Relaxed crystal structures

Ag6SiO4(SO4) (I41/amd), relaxed in r2SCAN:
{"group": "I4_1/amd", "origin": 2, "cell": {"a": 6.934, "c": 18.055}, "sites": [["Ag", "8e", 0, 0.25, 0.1095], ["Ag", "16f", 0.2067, 0, 0], ["Si", "4a", 0, 0.75, 0.125], ["S", "4b", 0, 0.25, 0.375], ["O", "16h", 0, 0.0543, 0.8237], ["O", "16h", 0, 0.0749, 0.4224]]}
